Relaxed structures: amorphous Si30Te50Se20

A learned potential made each cell by melting and quenching, and DFT then relaxed it at 0 K.

A cell of the glass, with its volume free (20 Se, 30 Si and 50 Te atoms), relaxed in r2SCAN+rVV10:
100
Lattice="15.0874 0 0 0 15.0874 0 0 0 15.0874" pbc="T T T"
Te 0.92 0.606 0.025
Si 6.183 14.471 0.018
Si 5.479 2.83 0.217
Te 1.637 6.348 0.179
Si 0.149 13.321 0.157
Te 12.026 1.089 0.947
Te 6.961 10.776 1.141
Si 7.533 2.733 1.398
Si 12.602 3.513 1.369
Si 13.035 10.101 1.368
Se 3.78 3.349 1.725
Te 5.675 7.017 1.682
Te 1.886 12.252 1.653
Te 13.144 12.755 1.682
Te 10.657 4.99 1.812
Si 8.358 0.624 1.936
Te 10.62 9.731 1.918
Te 6.051 14.799 2.507
Si 5.023 4.875 2.928
Se 13.995 4.257 3.056
Se 14.362 9.485 3.131
Si 14.996 11.68 3.17
Te 5.179 10.922 3.252
Se 9.887 0.657 3.526
Te 14.95 0.655 3.597
Te 7.193 3.789 3.647
Si 5.041 8.422 3.689
Te 2.715 7.716 4.349
Se 8.603 8.076 4.262
Se 3.29 13.856 4.391
Te 8.26 12.336 4.46
Te 10.938 13.052 4.735
Si 3.934 5.559 4.921
Si 12.993 3.735 5.059
Si 1.237 14.39 5.206
Si 6.598 7.986 5.401
Si 8.81 10.056 5.442
Te 13.084 1.255 5.568
Te 15.034 12.21 5.602
Te 10.637 4.454 5.7
Se 2.634 3.864 5.765
Te 11.211 10.485 6.037
Te 5.986 0.853 6.439
Se 14.133 5.166 6.479
Te 5.894 5.84 6.517
Si 3.892 14.566 6.493
Se 7.077 9.641 6.917
Se 1.838 0.339 7.131
Si 12.116 5.244 7.597
Te 9.484 1.47 7.762
Se 4.502 12.909 7.947
Si 2.372 4.407 8.027
Te 2.166 6.944 7.968
Te 8.582 12.916 7.995
Te 11.958 7.693 8.201
Si 6.37 14.21 8.279
Te 8.557 5.404 8.898
Te 0.347 3.23 8.951
Te 14.145 13.363 9.24
Se 3.971 3.388 9.366
Si 9.884 3.387 9.367
Se 12.132 3.921 9.461
Te 14.036 10.639 9.505
Te 4.901 9.86 9.956
Si 8.844 0.647 10.065
Te 2.14 10.159 10.282
Si 1.835 7.619 10.351
Si 10.822 8.03 10.416
Te 8.423 8.839 10.392
Te 9.861 13.488 10.429
Te 6.36 0.326 10.486
Si 2.17 2.503 10.511
Te 11.569 10.407 10.869
Te 2.429 0.002 11.034
Se 9.593 2.341 11.409
Te 14.811 6.755 11.429
Si 0.034 14.328 11.424
Te 6.962 5.004 11.47
Se 3.402 6.713 11.712
Te 13.305 0.946 11.891
Te 11.263 6.198 12.141
Si 7.537 7.333 12.194
Si 5.504 10.317 12.339
Se 7.187 11.854 12.609
Si 1.631 5.77 12.803
Te 1.857 3.259 12.884
Te 14.946 12.295 12.956
Se 5.986 8.364 13.493
Se 3.882 11.34 13.607
Te 5.331 4.908 13.926
Se 4.906 0.979 14.031
Te 9.469 7.263 13.987
Te 13.618 9.064 14.247
Si 13.812 1.617 14.29
Te 10.043 10.055 14.334
Si 5.861 12.221 14.447
Se 13.824 3.906 14.54
Te 1.276 8.96 14.675
Te 8.69 14.647 14.701
Te 9.107 3.986 14.88

A cell of the glass, with its volume free (20 Se, 30 Si and 50 Te atoms), relaxed in r2SCAN+rVV10:
100
Lattice="15.1725 0 0 0 15.1725 0 0 0 15.1725" pbc="T T T"
Te 3.469 6.383 0.038
Si 11.665 14.857 0.045
Se 13.377 5.138 0.105
Te 14.414 9.057 0.164
Te 5.348 13.935 0.343
Te 8.583 12.059 0.374
Te 13.463 1.384 0.566
Si 0.552 11.168 0.637
Te 9.582 0.839 0.872
Se 1.929 14.871 0.951
Si 11.387 4.824 1.225
Te 10.057 6.941 1.165
Te 12.239 12.809 1.396
Te 2.139 4.537 1.542
Te 2.771 8.443 1.767
Te 4.476 2.899 2.024
Te 4.956 10.024 2.126
Si 14.399 9.288 2.673
Te 5.924 6.138 2.918
Se 0.744 11.025 2.924
Te 6.717 1.016 3.161
Se 12.069 4.248 3.338
Te 1.189 2.041 3.814
Te 8.665 2.958 3.834
Te 14.932 7.091 3.781
Si 6.076 8.499 3.781
Te 8.471 9.272 3.819
Te 12.249 9.939 3.81
Te 9.195 13.064 4.006
Se 11.674 0.628 4.202
Si 3.577 2.616 4.342
Te 10.988 6.097 4.86
Si 12.86 7.802 5.04
Te 7.083 4.78 5.081
Te 4.999 0.751 5.34
Si 8.147 11.229 5.38
Te 15.158 13.969 5.51
Se 6.021 12.042 5.622
Si 10.229 14.708 5.616
Te 3.375 4.623 5.91
Se 5.127 8.287 5.851
Si 13.016 15.168 5.953
Si 0.68 1.14 6.112
Te 2.451 11.141 6.406
Si 4.839 10.398 6.705
Te 8.783 1.123 7.002
Se 11.686 13.667 7.017
Te 9.629 7.913 7.117
Te 13.779 2.09 7.17
Si 13.465 8.362 7.275
Se 13.59 10.661 7.254
Te 9.319 10.678 7.542
Te 2.636 0.905 7.725
Te 0.542 7.281 7.744
Si 3.603 3.265 8.01
Te 5.603 6.43 8.832
Te 5.838 2.419 8.931
Te 11.69 7.597 8.912
Si 1.939 11.065 8.894
Te 5.378 9.961 9.128
Te 9.605 0.341 9.507
Se 2.265 4.372 9.514
Si 13.864 11.202 9.471
Se 0.414 12.689 9.469
Si 1.121 8.893 9.601
Te 3.877 12.033 10.145
Te 8.118 13.281 10.09
Si 6.436 4.511 10.239
Se 11.934 12.208 10.223
Si 3.727 5.902 10.44
Te 8.915 4.423 10.602
Se 14.356 9.365 10.759
Te 13.953 0.373 11.011
Se 8.355 8.211 11.257
Te 14.319 4.464 11.515
Te 2.477 7.827 11.476
Si 12.78 13.497 11.949
Si 9.265 6.347 12.248
Te 6.803 14.514 12.205
Te 2.905 14.979 12.249
Te 5.051 4.824 12.324
Se 11.539 6.731 12.365
Si 0.564 0.654 12.762
Se 6.123 10.748 12.793
Se 13.98 11.923 13.026
Se 11.129 2.971 13.129
Te 0.958 3.151 13.097
Se 10.944 14.303 13.081
Si 12.496 4.802 13.207
Si 7.852 9.289 13.229
Te 9.979 10.454 13.826
Si 6.805 12.663 13.874
Te 2.57 11.253 14.316
Si 8.475 6.234 14.503
Si 3.057 13.747 14.465
Se 6.864 7.846 14.711
Te 7.669 3.893 14.929
Si 15.17 14.965 14.876
Si 14.269 12.829 15.098
Si 10.093 3.186 15.166

A cell of the glass, with its volume free (20 Se, 30 Si and 50 Te atoms), relaxed in r2SCAN+rVV10:
100
Lattice="15.037 0 0 0 15.037 0 0 0 15.037" pbc="T T T"
Si 14.621 3.864 0.052
Si 0.779 8.998 0.26
Se 6.545 1.923 0.532
Te 14.64 13.801 0.54
Te 11.477 7.633 0.605
Si 7.497 14.926 0.819
Se 2.384 10.376 1.189
Si 1.158 0.574 1.328
Si 3.315 14.758 1.274
Te 3.597 3.947 1.675
Te 8.344 5.148 1.74
Te 5.81 9.497 1.666
Si 4.649 1.661 1.8
Si 8.343 9.424 1.877
Si 5.742 11.998 2.029
Si 12.422 1.775 2.095
Se 14.829 4.736 2.141
Te 14.144 8.7 2.151
Te 9.656 11.548 2.211
Te 12.599 14.325 2.342
Si 10.175 6.66 2.56
Te 3.682 13.037 3.09
Se 7.717 14.789 3.106
Si 14.216 2.819 3.225
Te 10.285 2.314 3.294
Si 7.61 12.527 3.286
Se 0.892 1.326 3.454
Se 8.91 8.167 3.718
Te 3.728 7.213 3.947
Se 11.837 6.031 3.996
Te 1.22 8.928 4.037
Se 4.903 1.532 4.103
Si 4.233 3.729 4.101
Te 5.999 5.427 4.629
Si 11.334 3.961 4.861
Te 14.009 11.549 4.96
Te 10.663 14.01 5.272
Se 7.202 11.856 5.432
Te 13.633 3.272 5.612
Se 2.453 3.884 5.586
Si 2.683 6.135 6.001
Se 2.815 11.274 6.246
Te 0.431 7.249 6.427
Si 12.172 12.394 6.504
Si 8.577 13.298 6.563
Si 0.701 12.011 6.726
Se 7.733 0.374 6.796
Te 9.71 3.962 6.774
Se 0.886 14.31 6.923
Te 10.835 10.386 7.187
Te 4.525 6.619 7.711
Se 4.121 14.501 7.922
Te 11.342 0.964 7.96
Te 5.5 2.842 8.045
Te 11.207 6.096 7.987
Si 3.595 12.259 8.218
Si 6.15 0.431 8.453
Te 9.213 12.1 8.692
Te 14.91 10.827 8.791
Te 12.604 13.582 8.847
Si 14.995 14.643 8.972
Te 14.989 5.748 9.067
Te 5.233 10.685 9.314
Te 14.995 2.092 9.355
Se 8.13 4.916 9.693
Si 1.899 11.921 9.853
Si 3.496 6.703 9.99
Si 9.861 6.356 10.111
Te 12.352 2.182 10.204
Te 13.18 7.519 10.242
Si 4.955 3.456 10.454
Se 1.974 8.333 10.513
Te 8.735 8.611 10.466
Si 6.917 0.421 10.693
Te 2.654 4.444 10.761
Se 1.14 13.861 10.804
Si 3.246 10.236 10.868
Te 10.939 10.12 11.139
Si 6.422 5.172 11.192
Se 5.373 7.223 11.215
Te 8.996 1.768 11.343
Te 7.634 13.223 11.648
Te 4.913 1.383 11.888
Te 11.508 5.997 12.006
Te 11.728 13.612 12.495
Si 9.468 14.68 12.662
Se 4.154 10.349 12.971
Te 0.117 10.507 13.32
Te 14.788 5.769 13.431
Te 6.766 5.301 13.647
Te 10.478 11.315 13.651
Te 2.691 13.81 13.971
Si 2.393 11.274 14.12
Te 9.291 4.243 14.257
Te 1.342 2.209 14.373
Te 1.989 6.918 14.547
Te 9.017 8.475 14.652
Te 12.388 2.68 14.75
Te 6.33 12.943 14.832
Se 9.588 14.997 14.946

A cell of the glass, with its volume free (20 Se, 30 Si and 50 Te atoms), relaxed in r2SCAN+rVV10:
100
Lattice="15.104 0 0 0 15.104 0 0 0 15.104" pbc="T T T"
Te 9.731 13.454 0.245
Si 2 11.795 0.311
Te 11.416 9.325 0.425
Si 4.916 10.105 0.507
Te 14.769 3.871 0.645
Te 8.308 11.046 0.616
Si 1.087 6.016 0.817
Te 14.613 11.644 0.764
Te 5.837 12.359 1.077
Se 2.772 9.838 1.187
Te 6.401 8.289 1.457
Se 11.248 5.441 1.623
Te 2.571 13.889 1.618
Te 4.932 1.806 1.724
Te 3.395 5.872 1.796
Si 13.458 5.261 2.266
Te 14.694 7.459 2.265
Si 0.302 13.237 2.551
Te 14.061 0.262 2.825
Te 2.417 2.096 2.912
Te 10.844 12.475 3.224
Te 7.852 14.659 3.41
Se 7.457 4.984 3.724
Si 6.076 1.243 3.901
Si 6.615 8.9 3.93
Te 10.855 1.627 4.093
Si 12.092 14.491 4.131
Te 9.083 8.234 4.2
Si 13.67 4.952 4.611
Te 6.756 11.217 4.783
Te 0.634 12.2 4.85
Te 13.88 10.202 4.893
Te 4.008 11.536 4.866
Si 6.541 3.293 4.983
Se 0.853 5.098 4.997
Se 4.981 7.831 5.171
Si 3.31 1.953 5.26
Se 4.728 0.187 5.384
Si 8.538 6.105 5.444
Si 11.892 11.683 5.412
Te 12.336 6.91 5.543
Te 4.399 4.059 6.109
Te 8.341 14.145 6.11
Te 13.25 2.989 6.176
Si 9.695 1.149 6.276
Se 10.466 5.182 6.272
Se 12.491 13.726 6.275
Si 4.077 9.589 6.473
Te 1.766 8.522 6.655
Te 1.473 1.293 6.769
Si 0.488 3.642 6.752
Te 8.119 2.999 6.931
Te 10.366 10.316 6.946
Te 7.071 6.665 7.48
Te 11.069 1.469 8.384
Se 1.118 4.827 8.607
Te 5.478 10.12 8.555
Si 0.629 9.366 8.764
Se 14.808 11.48 8.767
Te 13.596 8.077 9.248
Te 11.041 11.757 9.193
Te 5.134 1.19 9.252
Si 8.255 5.773 9.528
Te 2.663 13.132 9.596
Se 15.023 1.304 9.786
Te 9.041 0.259 9.885
Si 13.094 10.476 9.911
Si 1.331 3.081 10.1
Se 10.391 6.377 10.104
Si 3.667 10.878 10.173
Se 7.962 3.661 10.401
Si 3.558 2.54 10.672
Te 2.069 9.028 10.759
Se 4.308 4.726 10.911
Si 4.343 14.545 10.891
Te 6.898 7.114 11.311
Te 11.842 3.048 11.607
Si 14.171 2.129 11.767
Si 6.423 4.508 11.845
Te 10.517 14.086 11.786
Si 9.394 7.242 12.001
Se 9.887 9.456 11.977
Te 6.149 13.159 11.997
Se 0.54 3.834 12.141
Se 13.306 10.868 12.222
Si 4.361 11.401 12.363
Te 3.211 0.954 12.604
Si 11.49 0.998 13.025
Te 12.945 6.893 12.987
Si 11.929 9.235 13.036
Se 2.35 12.234 13.182
Se 5.136 9.527 13.374
Te 13.905 0.376 13.556
Te 1.511 7.083 13.713
Se 9.296 6.136 13.986
Te 6.511 3.616 14.092
Te 3.859 5.444 14.167
Te 7.924 0.398 14.567
Si 11.287 6.846 14.909
Te 10.196 1.846 15.049

A cell of the glass, with its volume free (20 Se, 30 Si and 50 Te atoms), relaxed in r2SCAN+rVV10:
100
Lattice="15.1859 0 0 0 15.1859 0 0 0 15.1859" pbc="T T T"
Si 11.431 2.703 0.031
Si 3.315 4.185 0.035
Se 3.403 6.457 0.009
Te 9.026 12.164 0.225
Si 13.96 0.325 0.333
Te 14.113 6.662 0.546
Se 1.245 3.529 0.697
Te 12.684 13.361 0.755
Se 5.333 15.157 0.944
Si 10.31 14.197 0.982
Te 1.126 14.774 0.961
Se 10.545 4.45 1.233
Se 10.282 8.003 1.169
Se 4.734 11.475 1.406
Se 13.057 2.053 1.552
Te 4.992 3.729 1.899
Te 1.857 9.566 2.032
Si 1.822 1.721 2.058
Si 12.366 7.723 2.078
Si 5.74 13.326 2.269
Si 4.168 1.385 2.359
Si 7.997 12.649 2.466
Te 13.103 9.995 2.865
Si 3.619 10.813 3.299
Se 8.175 10.556 3.415
Te 9.525 14.431 3.384
Te 0.087 6.437 3.508
Si 0.081 8.976 3.727
Te 13.877 0.235 4.048
Te 12.487 6.093 4.082
Te 0.669 2.232 4.305
Se 2.783 12.619 4.441
Si 4.815 13.65 4.366
Se 4.801 9.439 4.718
Te 4.546 0.907 4.821
Te 9.354 6.765 4.844
Si 6.698 10.671 5.144
Te 11.057 2.621 5.275
Te 2.977 4.413 5.642
Se 6.357 12.83 5.863
Te 0.364 9.956 6.033
Te 14.835 13.959 6.172
Te 6.187 5.492 6.386
Te 11.68 9.61 6.736
Si 9.466 8.459 6.793
Si 8.63 5.45 6.94
Te 14.545 4.124 6.985
Te 12.885 7.058 6.992
Te 7.557 1.627 7.058
Se 7.518 9.683 7.055
Si 12.68 2.418 7.216
Si 9.499 3.248 7.165
Te 10.794 14.291 7.236
Te 1.681 7.897 7.395
Si 13.147 0.066 7.466
Si 3.632 3.432 7.817
Si 6.009 3.477 7.894
Te 2.705 1.178 8.469
Te 9.241 6.992 8.853
Te 11.11 3.123 9.102
Te 4.361 10.198 9.058
Te 7.538 13.387 9.13
Si 1.962 9.53 9.335
Se 0.336 11.164 9.307
Te 3.128 5.182 9.59
Si 11.386 13.687 9.591
Te 13.604 7.393 9.748
Te 13.789 14.481 9.779
Te 14.529 4.822 9.918
Te 7.121 4.122 10.104
Te 11.204 11.256 10.151
Te 1.156 1.844 10.678
Si 8.015 14.953 11.038
Si 4.559 11.639 11.127
Te 3.129 13.716 11.121
Si 6.802 12.203 11.225
Te 6.547 1.765 11.412
Se 1.651 8.774 11.482
Te 10.48 15.119 11.486
Si 0.411 10.722 11.568
Si 2.374 3.859 11.664
Te 8.045 10.067 11.763
Se 5.407 7.175 12.091
Te 0.599 5.321 12.611
Te 11.953 12.228 12.687
Se 6.97 13.885 12.789
Te 1.23 12.701 12.857
Si 6.034 9.191 13.001
Te 13.776 0.797 13.078
Te 13.688 10.07 13.063
Se 3.965 3.214 13.216
Te 12.763 3.429 13.209
Se 4.335 10.702 13.198
Se 8.835 6.017 13.329
Te 12.369 6.595 13.44
Si 5.526 6.642 14.312
Te 9.562 1.047 14.842
Te 7.108 4.723 14.81
Si 10.418 6.179 14.923
Se 6.41 8.561 15.174

A cell of the glass, with its volume free (20 Se, 30 Si and 50 Te atoms), relaxed in r2SCAN+rVV10:
100
Lattice="15.0697 0 0 0 15.0697 0 0 0 15.0697" pbc="T T T"
Se 13.147 0.584 0.232
Se 14.362 3.994 0.559
Te 8.015 6.2 0.559
Te 3.745 11.577 0.795
Te 1.117 12.3 0.94
Se 11.937 6.582 1.457
Te 7.25 13.154 1.653
Te 2.587 4.368 1.821
Se 9.591 9.848 1.824
Te 8.965 2.006 2.056
Se 3.935 0.194 2.294
Si 8.285 8.006 2.338
Si 4.608 7.362 2.352
Te 5.187 4.891 2.512
Si 4.854 13.174 2.485
Se 6.213 8.932 2.77
Te 0.349 1.35 2.916
Si 8.37 14.837 3.179
Te 10.66 13.792 3.748
Te 2.717 7.978 3.947
Si 10.405 9.479 3.946
Si 2.486 0.665 4.032
Te 12.853 10.055 4.029
Te 9.732 7.046 4.217
Te 5.059 12.082 4.726
Te 11.606 1.167 4.778
Te 2.343 11.716 4.946
Si 14.091 0.772 4.972
Te 6.819 0.195 5.119
Te 12.859 6.091 5.22
Te 3.558 2.576 5.314
Te 8.031 2.682 5.519
Te 9.178 11.057 5.589
Se 14.584 13.699 5.601
Si 1.792 14.057 5.586
Si 13.151 8.363 5.946
Te 5.84 6.192 6.043
Si 3.611 7.352 6.268
Se 7.565 9.088 6.307
Se 0.14 9.019 6.822
Te 14.679 2.319 6.894
Se 2.049 5.839 7.073
Si 2.065 1.857 7.201
Se 3.619 9.301 7.477
Te 11.43 9.229 7.645
Se 2.633 14.716 7.627
Si 7.789 2.381 8.002
Te 11.271 13.755 8.009
Si 0.604 7.245 8.203
Si 6.418 5.436 8.404
Si 7.087 9.759 8.412
Te 6.411 12.181 8.379
Te 8.959 5.795 8.465
Se 7.794 0.207 8.638
Se 5.813 3.265 8.748
Te 11.63 2.583 8.784
Te 13.261 11.933 8.795
Te 13.843 5.638 8.87
Te 2.335 3.394 9.207
Si 5.086 8.864 9.228
Si 9.335 3.462 9.3
Te 12.357 7.701 9.847
Si 11.177 0.324 9.947
Se 8.733 9.141 9.899
Te 14.847 14.092 9.999
Te 5.104 6.552 10.217
Te 1.033 10.777 10.212
Te 1.446 8.055 10.462
Si 8.911 0.656 10.626
Si 6.128 11.685 10.833
Te 2.784 1.231 10.903
Se 9.443 12.426 11.024
Se 4.447 10.141 11.078
Se 8.722 2.801 11.427
Si 13.013 0.018 11.472
Si 8.071 10.643 11.481
Te 12.382 11.464 11.774
Te 13.724 2.464 11.889
Si 8.255 14.043 12.093
Se 5.982 13.52 12.229
Si 14.785 10.951 12.379
Te 1.594 4.969 12.678
Si 2.854 2.776 12.86
Te 13.641 7.226 12.973
Te 0.692 13.193 13.295
Te 10.599 8.63 13.373
Te 5.059 3.769 13.607
Se 11.098 4.699 13.636
Te 7.954 9.678 13.744
Si 13.201 14.092 13.653
Te 0.071 9.277 14.238
Te 9.509 14.679 14.165
Si 14.489 2.126 14.257
Te 1.795 1.288 14.633
Si 3.262 5.285 14.607
Te 11.986 12.125 14.563
Te 7.632 1.619 14.782
Si 12.9 5.53 14.763
Si 10.359 6.563 14.828
Te 3.852 7.708 14.999
